Relaxed surfaces of SrHoFeCuO5 (P4mm)

Miller indices refer to the conventional cell with roughly a = 3.8 Å, c = 7.7 Å. A slab's termination, or an adsorbate's site, needn't be the most stable one. Unless it was free, the lattice is the bulk crystal's, which may come from another functional.

A (102) slab (8 Cu, 8 Fe, 8 Ho, 40 O and 8 Sr atoms), relaxed in r2SCAN+U with the first 30 atoms held:
72
Lattice="7.6081 0 0 3.804 10.8087 0 0 0 25.8472" pbc="T T F"
O 3.804 0.047 11.392
O 7.608 0.047 11.392
Sr 3.804 2.778 11.421
Sr 7.608 2.778 11.421
Cu 1.902 0.153 11.497
Cu 5.706 0.153 11.497
Fe 5.706 5.767 11.705
Fe 9.51 5.767 11.705
Ho 3.804 8.456 11.692
Ho 7.608 8.456 11.692
O 3.804 6.172 12.106
O 7.608 6.172 12.106
O 5.706 9.517 12.743
O 9.51 9.517 12.743
O 1.902 1.775 13.104
O 5.706 1.775 13.104
O 1.902 4.833 13.457
O 5.706 4.833 13.457
Sr 3.804 0.1 14.123
Sr 7.608 0.1 14.123
O 3.804 8.178 14.094
O 7.608 8.178 14.094
Cu 5.706 8.284 14.199
Cu 9.51 8.284 14.199
Fe 1.902 3.09 14.407
Fe 5.706 3.09 14.407
Ho 3.804 5.779 14.394
Ho 7.608 5.779 14.394
O 3.804 3.494 14.808
O 7.608 3.494 14.808
O 5.706 6.774 8.08
O 9.51 6.774 8.08
O 5.706 10.25 8.243
O 9.51 10.25 8.243
O 3.804 2.727 8.585
O 7.608 2.727 8.585
Cu 1.902 2.754 8.79
Cu 5.706 2.754 8.79
Sr 3.804 5.56 8.794
Sr 7.608 5.56 8.794
Fe 5.706 8.388 8.924
Fe 9.51 8.388 8.924
Ho 3.804 0.207 9
Ho 7.608 0.207 9
O 3.804 8.788 9.469
O 7.608 8.788 9.469
O 1.902 1.472 10.182
O 5.706 1.472 10.182
O 1.902 4.427 10.424
O 5.706 4.427 10.424
O 5.706 7.535 10.876
O 9.51 7.535 10.876
O 5.706 6.851 15.531
O 9.51 6.851 15.531
O 1.902 1.84 15.914
O 5.706 1.84 15.914
O 5.706 9.717 16.255
O 9.51 9.717 16.255
Sr 3.804 8.172 16.672
Sr 7.608 8.172 16.672
O 3.804 5.542 16.79
O 7.608 5.542 16.79
Cu 5.706 5.453 16.908
Cu 9.51 5.453 16.908
Ho 3.804 3.095 17.062
Ho 7.608 3.095 17.062
Fe 1.902 0.507 17.2
Fe 5.706 0.507 17.2
O 3.804 0.828 17.726
O 7.608 0.828 17.726
O 1.902 3.814 17.851
O 5.706 3.814 17.851

A (101) slab (8 Cu, 8 Fe, 8 Ho, 40 O and 8 Sr atoms), relaxed in r2SCAN+U with the first 26 atoms held:
72
Lattice="7.6081 0 0 0 8.5683 0 0 0 29.0343" pbc="T T F"
Cu 1.902 4.416 12.009
Cu 5.706 4.416 12.009
O 1.902 0.906 12.393
O 5.706 0.906 12.393
Ho 0 2.099 12.984
Ho 3.804 2.099 12.984
O 1.902 6.461 13.023
O 5.706 6.461 13.023
O 1.902 3.437 13.647
O 5.706 3.437 13.647
Fe 1.902 8.12 13.845
Fe 5.706 8.12 13.845
O 0 0.062 14.097
O 3.804 0.062 14.097
Sr 0 5.193 14.517
Sr 3.804 5.193 14.517
O 0 2.593 15.351
O 3.804 2.593 15.351
Cu 1.902 2.727 15.418
Cu 5.706 2.727 15.418
O 1.902 7.786 15.802
O 5.706 7.786 15.802
Ho 0 0.41 16.393
Ho 3.804 0.41 16.393
O 1.902 4.772 16.431
O 5.706 4.772 16.431
Sr 0.001 0.168 8.256
O 0 6.192 8.274
O 3.804 5.747 8.549
Cu 1.909 6.099 8.597
Cu 5.699 6.099 8.596
O 1.861 2.642 9.003
O 5.746 2.643 9.003
Ho 3.803 3.711 9.555
Ho 0 3.761 9.668
O 1.769 8.102 9.717
O 5.84 8.103 9.717
O 1.792 5.182 10.278
O 5.817 5.183 10.279
Fe 1.942 1.255 10.419
Fe 5.666 1.256 10.419
O 0 1.725 10.668
O 3.804 1.701 10.715
Sr 3.805 6.943 10.967
Sr 0 6.901 11.22
O 3.804 4.242 11.819
O 0 4.22 11.951
O 1.891 1.737 17.07
O 5.717 1.737 17.07
Fe 1.88 6.431 17.234
Fe 5.728 6.431 17.234
O 3.804 6.939 17.505
O 0 6.979 17.538
Sr 3.804 3.537 17.872
Sr 0 3.427 18.086
O 0 0.876 18.727
O 3.804 0.928 18.728
Cu 1.89 0.991 18.874
Cu 5.718 0.991 18.874
O 1.873 6.077 19.151
O 5.735 6.077 19.151
Ho 3.804 7.274 19.739
O 2.085 3.224 19.805
O 5.524 3.224 19.805
Ho 0 7.441 19.827
O 2.025 8.493 20.486
O 5.583 8.493 20.486
Fe 1.89 4.873 20.586
Fe 5.719 4.872 20.585
Sr 3.804 1.863 20.998
O 0.001 5.331 21.004
O 3.805 5.332 21.052

A (103) slab (10 Cu, 10 Fe, 10 Ho, 50 O and 10 Sr atoms, net moment 0.7 μB), relaxed in r2SCAN+U with the first 28 atoms held:
90
Lattice="7.6081 0 0 0 13.7543 0 0 0 26.2369" pbc="T T F"
Cu 1.902 12.297 11.229
Cu 5.706 12.297 11.229
Sr 0 1.131 11.67
Sr 3.804 1.131 11.67
O 1.902 5.902 11.947
O 5.706 5.902 11.947
O 1.902 10.635 12.167
O 5.706 10.635 12.167
Fe 1.902 4.006 12.536
Fe 5.706 4.006 12.536
O 0 4.324 13.008
O 3.804 4.324 13.008
Ho 0 6.645 13.051
Ho 3.804 6.645 13.051
O 1.902 13.571 13.123
O 5.706 13.571 13.123
O 0 9.057 13.228
O 3.804 9.057 13.228
Cu 1.902 9.14 13.353
Cu 5.706 9.14 13.353
Sr 0 11.729 13.793
Sr 3.804 11.729 13.793
O 1.902 2.746 14.07
O 5.706 2.746 14.07
O 1.902 7.479 14.29
O 5.706 7.479 14.29
Fe 1.902 0.85 14.659
Fe 5.706 0.85 14.659
O 1.902 12.225 7.917
O 5.706 12.224 7.918
Fe 1.902 10.528 8.57
Fe 5.706 10.529 8.571
O -0.001 10.622 8.748
O 3.805 10.622 8.748
O 0 1.613 8.853
O 3.804 1.613 8.853
Ho 0 12.984 8.865
Ho 3.804 12.984 8.865
Cu 1.902 1.682 9.047
Cu 5.706 1.682 9.047
O 1.902 5.67 9.115
O 5.706 5.67 9.115
Sr 0 4.309 9.639
Sr 3.804 4.309 9.639
O 1.902 9.094 9.778
O 5.706 9.094 9.778
O 1.902 0.089 10.158
O 5.706 0.089 10.158
Fe 1.902 7.047 10.281
Fe 5.706 7.047 10.281
O 0 7.459 10.869
O 3.804 7.459 10.869
Ho 0 9.702 10.908
Ho 3.804 9.702 10.908
O 1.902 2.945 11.006
O 5.706 2.945 11.006
O 0 12.224 11.048
O 3.804 12.224 11.048
O 3.805 1.174 15.189
O 7.607 1.174 15.189
Ho 3.809 3.49 15.174
Ho 7.603 3.49 15.174
O 0.004 5.857 15.323
O 3.8 5.857 15.323
Cu 1.902 6.014 15.516
Cu 5.706 6.002 15.508
O 1.902 10.312 15.454
O 5.706 10.309 15.459
Sr 3.809 8.548 15.987
Sr 7.603 8.548 15.987
O 1.902 13.195 15.982
O 5.706 13.188 15.973
O 1.902 4.286 16.508
O 5.706 4.28 16.492
Fe 1.902 11.542 16.827
Fe 5.706 11.541 16.83
Ho 3.81 0.362 17.304
Ho 7.602 0.362 17.304
O 1.902 7.134 17.358
O 5.706 7.145 17.358
O 0.001 11.741 17.423
O 3.803 11.741 17.423
O 0.024 2.797 17.473
O 3.78 2.797 17.473
Cu 1.902 2.729 17.574
Cu 5.706 2.717 17.603
Sr 3.809 5.652 17.819
Sr 7.603 5.652 17.819
O 1.902 1.004 18.238
O 5.706 0.961 18.243

A (103) slab (10 Cu, 10 Fe, 10 Ho, 50 O and 10 Sr atoms, net moment 0.8 μB), relaxed in r2SCAN+U with the first 28 atoms held:
90
Lattice="7.6081 0 0 0 13.7543 0 0 0 26.2369" pbc="T T F"
Cu 1.902 12.297 11.229
Cu 5.706 12.297 11.229
Sr 0 1.131 11.67
Sr 3.804 1.131 11.67
O 1.902 5.902 11.947
O 5.706 5.902 11.947
O 1.902 10.635 12.167
O 5.706 10.635 12.167
Fe 1.902 4.006 12.536
Fe 5.706 4.006 12.536
O 0 4.324 13.008
O 3.804 4.324 13.008
Ho 0 6.645 13.051
Ho 3.804 6.645 13.051
O 1.902 13.571 13.123
O 5.706 13.571 13.123
O 0 9.057 13.228
O 3.804 9.057 13.228
Cu 1.902 9.14 13.353
Cu 5.706 9.14 13.353
Sr 0 11.729 13.793
Sr 3.804 11.729 13.793
O 1.902 2.746 14.07
O 5.706 2.746 14.07
O 1.902 7.479 14.29
O 5.706 7.479 14.29
Fe 1.902 0.85 14.659
Fe 5.706 0.85 14.659
O 5.706 12.25 7.921
O 1.902 12.32 7.902
Fe 1.902 10.492 8.471
Fe 5.706 10.549 8.584
O 3.869 10.638 8.763
O 7.544 10.638 8.763
Ho 0.018 12.96 8.846
Ho 3.786 12.96 8.846
O 0 1.644 8.883
O 3.804 1.644 8.883
Cu 1.902 1.683 9.092
Cu 5.706 1.682 9.095
O 1.902 5.686 9.111
O 5.706 5.684 9.109
Sr 0.002 4.358 9.663
Sr 3.802 4.358 9.663
O 1.902 9.048 9.804
O 5.706 9.086 9.776
O 1.902 0.113 10.191
O 5.706 0.11 10.185
Fe 1.902 7.071 10.277
Fe 5.706 7.064 10.276
O 3.817 7.448 10.881
O 7.596 7.448 10.881
Ho 0.01 9.698 10.877
Ho 3.794 9.698 10.877
O 1.902 2.953 11.002
O 5.706 2.952 11.003
O 0.003 12.23 11.063
O 3.801 12.23 11.063
O 0 1.175 15.19
O 3.804 1.175 15.19
Ho 0 3.49 15.168
Ho 3.804 3.49 15.168
O 0 5.856 15.331
O 3.804 5.856 15.331
Cu 1.902 6.013 15.518
Cu 5.706 6.013 15.518
O 1.902 10.309 15.472
O 5.706 10.308 15.472
Sr -0.001 8.55 15.982
Sr 3.805 8.55 15.982
O 1.902 13.194 15.983
O 5.706 13.195 15.984
O 1.902 4.279 16.502
O 5.706 4.279 16.502
Fe 1.902 11.545 16.837
Fe 5.706 11.545 16.837
Ho 0 0.364 17.303
Ho 3.804 0.364 17.303
O 1.902 7.134 17.362
O 5.706 7.134 17.361
O 0 11.752 17.433
O 3.804 11.752 17.433
O 0 2.797 17.476
O 3.804 2.797 17.476
Cu 1.902 2.727 17.581
Cu 5.706 2.728 17.581
Sr 0 5.65 17.823
Sr 3.804 5.65 17.823
O 1.902 0.996 18.24
O 5.706 0.997 18.241

A (001) slab (4 Cu, 4 Fe, 4 Ho, 20 O and 4 Sr atoms, net moment 0.9 μB), relaxed in r2SCAN+U with the first 12 atoms held:
36
Lattice="5.3797 0 0 0 5.3797 0 0 0 28.9037" pbc="T T F"
Sr 0 0 13.054
Sr 2.69 2.69 13.054
O 2.69 0 13.526
O 0 2.69 13.526
Fe 2.69 0 15.378
Fe 0 2.69 15.378
O 1.345 1.345 15.947
O 4.035 1.345 15.947
O 1.345 4.035 15.947
O 4.035 4.035 15.947
Ho 0 0 17.278
Ho 2.69 2.69 17.278
Fe 0 2.69 7.814
Fe 2.69 0 7.988
O 1.384 1.306 8.256
O 3.996 1.306 8.256
O 1.384 4.074 8.256
O 3.996 4.074 8.256
Ho 0 0 9.605
Ho 2.69 2.69 9.605
O 1.344 1.346 11.083
O 4.036 1.346 11.083
O 1.344 4.033 11.083
O 4.036 4.033 11.083
Cu 2.69 0 11.237
Cu 0 2.69 11.233
O 1.345 1.345 18.744
O 4.035 1.345 18.744
O 1.345 4.035 18.744
O 4.035 4.035 18.744
Cu 2.69 0 19.071
Cu 0 2.69 19.071
Sr 0 0 20.774
Sr 2.69 2.69 20.774
O 2.69 0 21.073
O 0 2.69 21.073

A (100) slab (12 Cu, 12 Fe, 12 Ho, 60 O and 12 Sr atoms), relaxed in r2SCAN+U with the first 56 atoms held:
108
Lattice="7.6081 0 0 0 15.3551 0 0 0 26.8121" pbc="T T F"
O 1.902 0.475 11.504
O 5.706 0.475 11.504
Fe 1.902 2.327 11.504
Fe 5.706 2.327 11.504
O 0 2.896 11.504
O 3.804 2.896 11.504
O 0 5.721 11.504
O 3.804 5.721 11.504
Cu 1.902 5.87 11.504
Cu 5.706 5.87 11.504
O 1.902 8.153 11.504
O 5.706 8.153 11.504
Fe 1.902 10.004 11.504
Fe 5.706 10.004 11.504
O 0 10.574 11.504
O 3.804 10.574 11.504
O 0 13.398 11.504
O 3.804 13.398 11.504
Cu 1.902 13.548 11.504
Cu 5.706 13.548 11.504
Sr 0 0.003 13.406
Sr 3.804 0.003 13.406
O 1.902 2.896 13.406
O 5.706 2.896 13.406
Ho 0 4.227 13.406
Ho 3.804 4.227 13.406
O 1.902 5.721 13.406
O 5.706 5.721 13.406
Sr 0 7.681 13.406
Sr 3.804 7.681 13.406
O 1.902 10.574 13.406
O 5.706 10.574 13.406
Ho 0 11.905 13.406
Ho 3.804 11.905 13.406
O 1.902 13.398 13.406
O 5.706 13.398 13.406
O 1.902 0.475 15.308
O 5.706 0.475 15.308
Fe 1.902 2.327 15.308
Fe 5.706 2.327 15.308
O 0 2.896 15.308
O 3.804 2.896 15.308
O 0 5.721 15.308
O 3.804 5.721 15.308
Cu 1.902 5.87 15.308
Cu 5.706 5.87 15.308
O 1.902 8.153 15.308
O 5.706 8.153 15.308
Fe 1.902 10.004 15.308
Fe 5.706 10.004 15.308
O 0 10.574 15.308
O 3.804 10.574 15.308
O 0 13.398 15.308
O 3.804 13.398 15.308
Cu 1.902 13.548 15.308
Cu 5.706 13.548 15.308
O 0 2.966 7.735
O 3.804 2.966 7.735
Cu 1.902 6.101 7.702
Cu 5.706 6.101 7.702
O 0 6.166 7.809
O 3.804 6.166 7.809
Fe 1.902 2.383 7.915
Fe 5.706 2.383 7.915
O 1.902 0.635 8.227
O 5.706 0.635 8.227
Ho 0 4.363 9.511
Ho 3.804 4.363 9.511
Sr 0 15.317 9.528
Sr 3.804 15.317 9.528
O 1.902 6.002 9.61
O 5.706 6.002 9.61
O 1.902 10.365 9.576
O 5.706 10.365 9.576
O 1.902 13.164 9.59
O 5.706 13.165 9.59
O 1.902 3.206 9.693
O 5.706 3.207 9.693
Sr 0 7.846 9.75
Sr 3.804 7.846 9.75
Ho 0 11.847 9.758
Ho 3.804 11.847 9.758
Sr 0 0.169 17.062
Sr 3.804 0.169 17.062
Ho 0 4.169 17.054
Ho 3.804 4.169 17.054
O 1.902 10.884 17.119
O 5.706 10.884 17.119
O 1.902 2.687 17.236
O 5.706 2.687 17.236
O 1.902 5.487 17.222
O 5.706 5.487 17.222
O 1.902 13.679 17.202
O 5.706 13.68 17.202
Sr 0 7.64 17.284
Sr 3.804 7.64 17.284
Ho 0 12.04 17.301
Ho 3.804 12.04 17.301
O 1.902 8.312 18.585
O 5.706 8.313 18.585
Fe 1.902 10.06 18.897
Fe 5.706 10.06 18.897
O 0 13.844 19.003
O 3.804 13.844 19.003
O 0 10.644 19.077
O 3.804 10.644 19.077
Cu 1.902 13.778 19.11
Cu 5.706 13.778 19.11
